Relaxed structures from a DFT study of Zn on Ga's site at the As core of the 90° Shockley partial in GaAs (F-43m)

They can include metastable forms and reference structures, such as a clean host or a free molecule. Learned potentials proposed many of the starting structures, and made any amorphous part.

The defect in the dipole's cell (As288Ga287Zn, charge -1), relaxed in r2SCAN:
576
Lattice="19.6274 -19.6999 0.0151 21.968 19.6999 -0.0305 0 0 16.0337" pbc="T T T"
Ga 22.72 -15.997 0.008
As 15.675 -13.532 0.009
As 22.622 -13.54 0.006
Ga 17.997 -12.711 0.01
As 17.967 -10.252 0.007
As 10.981 -10.246 0.021
Ga 20.288 -9.436 0.005
As 20.323 -6.979 0.005
As 27.201 -6.989 -0.001
Ga 22.64 -6.154 0.002
Ga 29.501 -6.186 0.018
Ga 8.594 -6.114 0.016
As 8.501 -3.658 0.015
As 22.762 -3.7 0
As 29.545 -3.734 0.01
Ga 3.806 -2.865 0.013
Ga 18.192 -2.87 0
Ga 25.071 -2.84 -0.007
As 18.534 -0.427 0
Ga 1.1 0.415 0.02
As 35.436 2.827 0.004
As 21.15 2.865 -0.004
Ga 16.644 3.745 -0.001
Ga 23.487 3.697 -0.006
Ga 37.746 3.709 -0.013
As 30.607 6.115 0.03
As 16.712 6.181 0.005
As 23.587 6.157 -0.002
Ga 19.007 6.985 -0.002
Ga 25.917 6.976 0.002
Ga 32.935 6.965 0
As 12.132 9.406 -0.014
As 19.023 9.433 0.002
As 25.946 9.439 -0.002
Ga 14.428 10.202 0.025
Ga 21.32 10.261 -0.007
Ga 28.271 10.262 0.01
As 21.278 12.717 -0.011
As 28.245 12.727 -0.007
Ga 16.683 13.461 -0.01
Ga 23.58 13.543 -0.013
As 23.469 15.999 -0.023
Ga 18.842 16.798 -0.021
As 3.442 -0.415 0.076
Ga 7.906 0.396 0.056
Ga 30.548 3.629 0.086
As 14.4 12.641 0.068
Ga 31.855 -3.014 0.213
Ga 13.889 0.614 0.268
As 32.413 -0.625 0.721
Ga 11.644 0.606 1.3
As 34.711 -0.619 1.737
Ga 12.178 -6.049 1.942
As 12.24 -3.567 1.851
As 28.769 -0.462 1.927
Ga 24.338 0.406 1.903
As 10.97 2.928 1.893
Ga 8.703 7.009 1.943
As 16.976 -16.817 2.01
Ga 19.281 -15.986 2.014
As 19.168 -13.534 2.011
As 26.045 -13.508 1.986
Ga 14.465 -12.746 2.015
Ga 21.475 -12.715 2.008
As 14.464 -10.263 2.008
As 21.44 -10.261 2.005
As 28.305 -10.26 1.987
Ga 30.614 -9.508 1.999
Ga 9.815 -9.386 2.029
Ga 16.799 -9.434 2.013
Ga 23.742 -9.431 2.005
As 30.601 -7.082 2.006
As 16.84 -6.966 2.018
As 23.772 -6.981 2.004
As 9.828 -6.894 2.016
Ga 19.178 -6.153 2.011
Ga 26.076 -6.162 2
As 5.021 -3.669 2.025
As 19.306 -3.695 2.017
As 26.172 -3.711 1.991
Ga 35.095 -3.037 2.005
Ga 21.644 -2.858 1.999
Ga 28.476 -2.898 2.023
Ga 14.685 -2.81 1.978
As 21.972 -0.412 1.988
Ga 17.503 0.407 2.031
Ga 39.266 0.43 1.97
As 4.236 2.871 1.997
As 17.72 2.864 2.003
As 24.653 2.861 1.984
Ga 34.131 3.567 2.008
Ga 20.026 3.692 2.002
Ga 27.033 3.671 1.969
Ga 6.491 3.752 1.958
Ga 13.213 3.815 1.967
As 20.131 6.149 2.002
As 27.087 6.144 2.005
As 34.096 6.072 1.993
As 13.271 6.234 2
Ga 29.434 6.947 2.038
Ga 15.576 6.979 2.009
Ga 22.441 6.982 2.001
As 15.581 9.415 2.024
As 22.472 9.442 2
As 29.462 9.436 2.014
Ga 17.87 10.236 2.007
Ga 24.786 10.272 2.001
As 17.829 12.684 2.005
As 24.758 12.733 1.995
Ga 20.113 13.521 1.995
Ga 27.077 13.571 2
As 20 15.975 1.982
Ga 22.279 16.816 1.979
As 21.952 19.272 1.984
Ga 32.885 -6.301 2.114
Ga 7.343 -2.792 2.062
As 15.211 -0.401 2.059
Ga 4.644 0.422 2.063
As 31.693 2.762 2.129
As 32.845 -3.871 2.237
As 7.028 -0.339 2.201
Ga 30.995 0.38 2.452
As 11.755 -0.362 3.631
Ga 11.191 -2.75 3.912
As 38.068 -0.43 3.912
Ga 27.661 0.383 3.888
Ga 35.681 0.412 3.874
Ga 9.858 3.798 3.922
As 9.846 6.229 3.939
As 20.436 -16.824 4.016
Ga 22.729 -15.996 4.019
As 15.673 -13.544 4.014
As 22.617 -13.546 4.012
Ga 17.996 -12.719 4.013
Ga 24.909 -12.723 4.006
As 10.979 -10.262 4.025
As 17.97 -10.261 4.012
As 24.865 -10.278 4.006
Ga 27.16 -9.478 3.996
Ga 13.302 -9.388 4.004
Ga 20.29 -9.441 4.01
As 20.329 -6.985 4.009
As 27.157 -7.047 4.003
As 13.323 -6.898 3.982
Ga 29.467 -6.336 4.013
Ga 22.643 -6.152 4.005
Ga 15.68 -6.11 4.02
Ga 8.671 -5.999 4.027
As 29.456 -3.926 4.001
As 36.231 -3.77 4.028
As 22.764 -3.699 4.001
As 15.778 -3.644 4.029
As 8.698 -3.492 4.03
Ga 3.78 -2.877 4.017
Ga 18.162 -2.851 4.017
Ga 25.081 -2.872 3.99
As 3.439 -0.422 4.016
As 25.348 -0.421 3.967
Ga 1.122 0.42 3.993
Ga 14.054 0.392 4.046
Ga 20.874 0.415 4.02
As 28.145 2.821 4.018
As 14.287 2.866 3.955
As 21.161 2.868 4.003
As 35.407 2.856 3.992
As 7.573 2.996 3.987
Ga 16.583 3.678 4.001
Ga 23.499 3.693 3.985
Ga 37.745 3.697 3.976
As 16.683 6.133 4.011
As 23.599 6.159 4
Ga 32.934 6.943 4.006
Ga 12.137 7.013 4.001
Ga 18.983 6.955 4.005
Ga 25.928 6.991 4.001
As 12.128 9.44 4.007
As 19.011 9.409 4.006
As 25.968 9.462 4.002
Ga 14.437 10.19 4.036
Ga 21.308 10.247 4.004
Ga 28.299 10.303 4.009
As 21.269 12.704 3.999
As 28.304 12.788 3.999
Ga 16.684 13.479 4.017
Ga 23.57 13.532 3.996
As 23.451 15.986 3.985
Ga 18.844 16.817 3.978
As 18.523 -0.409 4.077
Ga 30.56 3.601 4.125
As 30.593 6.094 4.07
As 14.419 12.619 4.076
Ga 31.66 -3.044 4.246
Ga 8.068 0.607 4.287
As 31.151 -0.641 4.78
Ga 10.307 0.596 5.325
As 28.851 -0.625 5.769
As 34.773 -0.482 5.925
Ga 39.243 0.418 5.926
As 10.94 2.919 5.904
As 16.954 -16.825 6.014
Ga 19.267 -15.998 6.018
As 19.158 -13.542 6.02
As 26.043 -13.506 6.023
Ga 14.503 -12.703 6.018
Ga 21.467 -12.724 6.018
As 21.431 -10.269 6.017
As 28.308 -10.264 6
As 14.483 -10.235 6.005
Ga 30.61 -9.489 6.03
Ga 9.815 -9.393 6.029
Ga 16.815 -9.424 6.014
Ga 23.733 -9.444 6.009
As 30.603 -7.062 6.039
As 16.855 -6.965 6.009
As 23.756 -6.995 6.012
As 9.826 -6.901 6.028
Ga 19.189 -6.153 6.012
Ga 26.062 -6.202 6.009
Ga 12.173 -6.052 6.006
As 26.127 -3.757 6.009
As 4.996 -3.699 6.014
As 19.319 -3.699 6.008
As 12.227 -3.565 6.004
Ga 28.428 -3.029 5.986
Ga 21.657 -2.865 6.007
Ga 35.074 -2.946 6.016
Ga 7.303 -2.811 6.013
As 21.99 -0.419 6.017
Ga 24.313 0.432 5.992
As 4.231 2.876 6.011
As 17.699 2.861 6.011
As 24.624 2.88 6.007
Ga 13.232 3.708 5.968
Ga 20.019 3.682 6.003
Ga 26.982 3.693 5.995
Ga 34.227 3.686 6.036
Ga 6.497 3.754 6.017
As 20.125 6.142 6.009
As 13.257 6.157 5.989
As 27.076 6.158 6.013
As 34.15 6.151 6.01
Ga 8.709 6.999 5.961
Ga 15.556 6.952 6.016
Ga 22.438 6.97 6.003
Ga 29.419 6.97 6.046
As 15.574 9.395 6.036
As 22.469 9.431 6.006
As 29.455 9.45 6.021
Ga 17.868 10.216 6.01
Ga 24.782 10.258 6.005
As 17.837 12.663 6.008
As 24.748 12.717 5.999
Ga 20.113 13.526 6
Ga 27.064 13.547 5.996
As 20.001 15.985 5.986
Ga 22.282 16.826 5.988
As 21.969 19.285 5.963
Ga 32.897 -6.296 6.091
Ga 14.641 -2.783 6.056
As 6.746 -0.402 6.093
Ga 4.466 0.413 6.053
Ga 17.326 0.415 6.072
As 31.904 2.819 6.149
As 32.865 -3.863 6.17
As 14.931 -0.333 6.197
Ga 32.544 0.435 6.463
As 10.196 -0.389 7.635
Ga 10.812 -2.776 7.911
As 25.508 -0.421 7.939
Ga 27.906 0.413 7.896
Ga 35.924 0.388 7.882
Ga 9.872 3.767 7.924
As 20.427 -16.826 8.025
Ga 22.719 -15.998 8.025
As 15.676 -13.532 8.026
As 22.622 -13.541 8.022
Ga 17.998 -12.711 8.027
Ga 24.905 -12.681 8.015
As 10.978 -10.252 8.037
As 17.969 -10.25 8.024
As 24.878 -10.238 8.015
Ga 13.312 -9.416 8.014
Ga 20.289 -9.434 8.021
Ga 27.183 -9.439 8.004
As 20.326 -6.976 8.022
As 27.201 -6.993 8.016
As 13.354 -6.943 7.989
Ga 22.644 -6.152 8.019
Ga 29.506 -6.205 8.036
Ga 8.593 -6.116 8.033
Ga 15.704 -6.14 8.016
As 29.56 -3.75 8.029
As 36.225 -3.798 8.002
As 8.5 -3.659 8.032
As 15.832 -3.685 8.011
As 22.767 -3.693 8.018
Ga 3.805 -2.865 8.03
Ga 18.194 -2.87 8.017
Ga 25.089 -2.863 8.01
As 18.537 -0.426 8.017
As 38.221 -0.438 7.964
Ga 1.1 0.415 8.036
Ga 20.861 0.417 8.002
As 35.44 2.825 8.02
As 7.628 2.877 7.997
As 21.146 2.867 8.013
As 28.184 2.855 7.984
As 14.361 2.996 8.006
Ga 16.645 3.746 8.016
Ga 23.479 3.701 8.011
Ga 37.75 3.709 8.004
As 30.599 6.104 8.046
As 9.84 6.201 7.96
As 16.712 6.181 8.022
As 23.584 6.159 8.015
Ga 12.139 6.973 7.991
Ga 19.006 6.986 8.015
Ga 25.914 6.972 8.02
Ga 32.934 6.957 8.016
As 12.134 9.403 8.003
As 19.023 9.434 8.019
As 25.946 9.436 8.015
Ga 14.43 10.198 8.041
Ga 21.32 10.261 8.01
Ga 28.271 10.26 8.026
As 21.278 12.717 8.006
As 28.244 12.725 8.01
Ga 16.685 13.46 8.006
Ga 23.579 13.545 8.003
As 23.468 16 7.993
Ga 18.845 16.797 7.995
As 3.442 -0.415 8.093
Ga 7.906 0.396 8.073
Ga 30.584 3.616 8.1
As 14.404 12.636 8.083
Ga 31.87 -3.022 8.229
Ga 13.887 0.615 8.284
As 32.429 -0.632 8.738
Ga 11.643 0.606 9.317
As 34.721 -0.621 9.759
As 12.24 -3.568 9.867
As 10.97 2.928 9.91
As 16.977 -16.817 10.027
Ga 19.282 -15.986 10.031
As 19.168 -13.534 10.028
As 26.045 -13.509 10.003
Ga 14.467 -12.745 10.032
Ga 21.475 -12.715 10.025
As 14.465 -10.262 10.025
As 21.44 -10.261 10.023
As 28.305 -10.262 10.004
Ga 30.616 -9.514 10.017
Ga 9.814 -9.389 10.046
Ga 16.8 -9.433 10.03
Ga 23.742 -9.433 10.022
As 30.605 -7.089 10.024
As 16.841 -6.966 10.035
As 23.771 -6.981 10.022
As 9.827 -6.896 10.032
Ga 19.179 -6.153 10.028
Ga 26.076 -6.172 10.018
Ga 12.177 -6.05 9.959
As 5.021 -3.669 10.042
As 19.308 -3.693 10.033
As 26.168 -3.717 10.017
Ga 35.103 -3.04 10.022
Ga 21.648 -2.859 10.02
Ga 28.475 -2.934 10.032
Ga 14.685 -2.811 9.994
As 28.787 -0.476 9.963
As 21.978 -0.411 10.003
Ga 17.501 0.407 10.047
Ga 24.339 0.421 9.96
Ga 39.266 0.43 9.987
As 4.235 2.871 10.014
As 17.72 2.865 10.021
As 24.641 2.87 10.007
Ga 34.144 3.57 10.025
Ga 20.025 3.693 10.022
Ga 27.017 3.662 10.025
Ga 6.49 3.751 9.975
Ga 13.213 3.815 9.985
As 20.13 6.15 10.02
As 27.088 6.136 10.019
As 34.097 6.073 10.012
As 13.271 6.233 10.018
Ga 8.703 7.008 9.96
Ga 15.576 6.979 10.027
Ga 22.439 6.981 10.021
As 15.581 9.414 10.042
As 22.472 9.442 10.018
As 29.461 9.431 10.031
Ga 17.87 10.236 10.024
Ga 24.785 10.273 10.017
As 17.829 12.684 10.023
As 24.757 12.734 10.01
Ga 20.113 13.521 10.012
Ga 27.076 13.57 10.017
As 20 15.975 9.999
Ga 22.279 16.816 9.996
As 21.952 19.273 10.001
Ga 32.89 -6.31 10.128
Ga 7.342 -2.792 10.079
As 15.21 -0.402 10.074
Ga 4.644 0.422 10.08
Ga 29.434 6.941 10.059
As 7.027 -0.339 10.218
As 31.702 2.771 10.154
As 32.855 -3.882 10.25
Ga 31.033 0.39 10.462
As 11.754 -0.362 11.647
Ga 11.191 -2.75 11.928
As 38.07 -0.431 11.93
Ga 27.669 0.373 11.948
Ga 35.685 0.412 11.898
Ga 9.858 3.798 11.939
As 20.436 -16.824 12.033
Ga 22.729 -15.996 12.036
As 15.673 -13.544 12.031
As 22.617 -13.546 12.029
Ga 17.996 -12.719 12.03
Ga 24.909 -12.723 12.023
As 10.979 -10.262 12.043
As 17.971 -10.26 12.029
As 24.865 -10.277 12.023
Ga 27.16 -9.478 12.014
Ga 13.302 -9.388 12.021
Ga 20.291 -9.441 12.027
As 20.329 -6.985 12.026
As 27.158 -7.046 12.023
As 13.322 -6.899 11.999
Ga 29.468 -6.336 12.027
Ga 22.643 -6.152 12.025
Ga 15.68 -6.11 12.036
Ga 8.671 -5.999 12.043
As 29.459 -3.926 12.018
As 36.232 -3.771 12.048
As 22.764 -3.699 12.021
As 15.777 -3.644 12.045
As 8.698 -3.492 12.046
Ga 3.78 -2.877 12.034
Ga 18.162 -2.851 12.034
Ga 25.081 -2.872 12.023
As 3.438 -0.422 12.033
As 25.353 -0.422 12.003
Ga 1.121 0.42 12.01
Ga 20.872 0.416 12.04
As 14.287 2.866 11.972
As 21.161 2.868 12.021
As 35.409 2.856 12.013
As 7.573 2.996 12.004
Ga 16.583 3.678 12.019
Ga 23.499 3.693 12.025
Ga 37.745 3.697 11.994
As 16.683 6.134 12.029
As 9.846 6.23 11.957
As 23.599 6.159 12.019
Ga 32.934 6.942 12.026
Ga 12.137 7.013 12.019
Ga 18.983 6.956 12.023
Ga 25.928 6.991 12.019
As 12.128 9.439 12.027
As 19.011 9.409 12.024
As 25.968 9.462 12.015
Ga 21.308 10.247 12.022
Ga 28.299 10.303 12.026
As 21.269 12.704 12.016
As 28.304 12.788 12.014
Ga 16.684 13.478 12.035
Ga 23.569 13.532 12.012
As 23.451 15.986 12.002
Ga 18.845 16.816 11.996
As 18.521 -0.409 12.09
Ga 14.054 0.392 12.062
As 28.144 2.817 12.051
As 30.593 6.093 12.091
Ga 14.437 10.19 12.054
As 14.419 12.618 12.095
Ga 31.669 -3.049 12.25
Ga 30.557 3.601 12.153
Ga 8.068 0.607 12.304
As 31.158 -0.651 12.761
Ga 10.307 0.596 13.342
As 28.899 -0.598 13.802
As 34.773 -0.481 13.946
Ga 39.243 0.418 13.945
As 10.94 2.919 13.92
As 16.953 -16.825 14.032
Ga 19.266 -15.998 14.036
As 19.158 -13.542 14.037
As 26.043 -13.506 14.04
Ga 14.502 -12.704 14.035
Ga 21.468 -12.723 14.035
As 21.432 -10.268 14.034
As 28.308 -10.262 14.018
As 14.482 -10.235 14.022
Ga 30.609 -9.483 14.047
Ga 9.815 -9.39 14.046
Ga 16.814 -9.425 14.031
Ga 23.734 -9.441 14.026
As 16.854 -6.966 14.026
As 23.76 -6.992 14.03
As 9.827 -6.899 14.044
Ga 19.188 -6.154 14.029
Ga 26.065 -6.19 14.028
Ga 12.174 -6.051 14.023
As 4.996 -3.699 14.03
As 19.316 -3.7 14.024
As 26.135 -3.748 14.035
As 12.228 -3.565 14.021
Ga 28.43 -2.985 13.988
Ga 21.653 -2.865 14.028
Ga 35.07 -2.944 14.034
Ga 7.303 -2.811 14.029
As 21.983 -0.42 14.03
Ga 24.311 0.416 14.046
As 4.232 2.876 14.028
As 17.699 2.86 14.028
As 24.636 2.87 14.03
Ga 13.232 3.708 13.986
Ga 20.019 3.68 14.023
Ga 26.999 3.701 14.048
Ga 6.497 3.754 14.034
As 20.126 6.142 14.026
As 13.257 6.157 14.007
As 27.076 6.166 14.026
As 34.15 6.151 14.028
Ga 8.709 7 13.978
Ga 15.555 6.953 14.034
Ga 22.439 6.97 14.023
As 22.469 9.431 14.023
As 29.456 9.453 14.038
Ga 17.867 10.216 14.028
Ga 24.783 10.257 14.021
As 17.836 12.663 14.026
As 24.748 12.717 14.015
Ga 20.113 13.527 14.018
Ga 27.064 13.547 14.013
As 20.001 15.985 14.005
Ga 22.282 16.825 14.005
As 21.969 19.285 13.981
As 30.6 -7.055 14.058
Ga 32.894 -6.29 14.109
Ga 14.641 -2.782 14.072
As 6.746 -0.402 14.11
Ga 4.466 0.413 14.07
Ga 17.326 0.415 14.088
Ga 34.217 3.684 14.055
Ga 29.419 6.974 14.067
As 15.574 9.396 14.055
As 32.86 -3.859 14.188
As 14.931 -0.333 14.213
As 31.895 2.822 14.175
Ga 32.535 0.434 14.463
As 10.197 -0.389 15.652
Ga 10.813 -2.775 15.928
Zn 27.895 0.433 15.905
Ga 35.922 0.391 15.9
Ga 9.873 3.768 15.94
As 20.427 -16.826 16.042
Ga 24.905 -12.679 16.032
As 24.878 -10.237 16.032
Ga 13.313 -9.413 16.031
Ga 27.182 -9.434 16.021
As 13.355 -6.941 16.006
Ga 15.704 -6.139 16.033
As 36.222 -3.797 16.02
As 15.832 -3.685 16.028
As 25.527 -0.434 15.959
As 38.219 -0.437 15.982
Ga 20.858 0.414 16.018
As 28.195 2.845 16.001
As 7.628 2.877 16.014
As 14.361 2.996 16.023
As 9.84 6.201 15.977
Ga 12.139 6.976 16.008
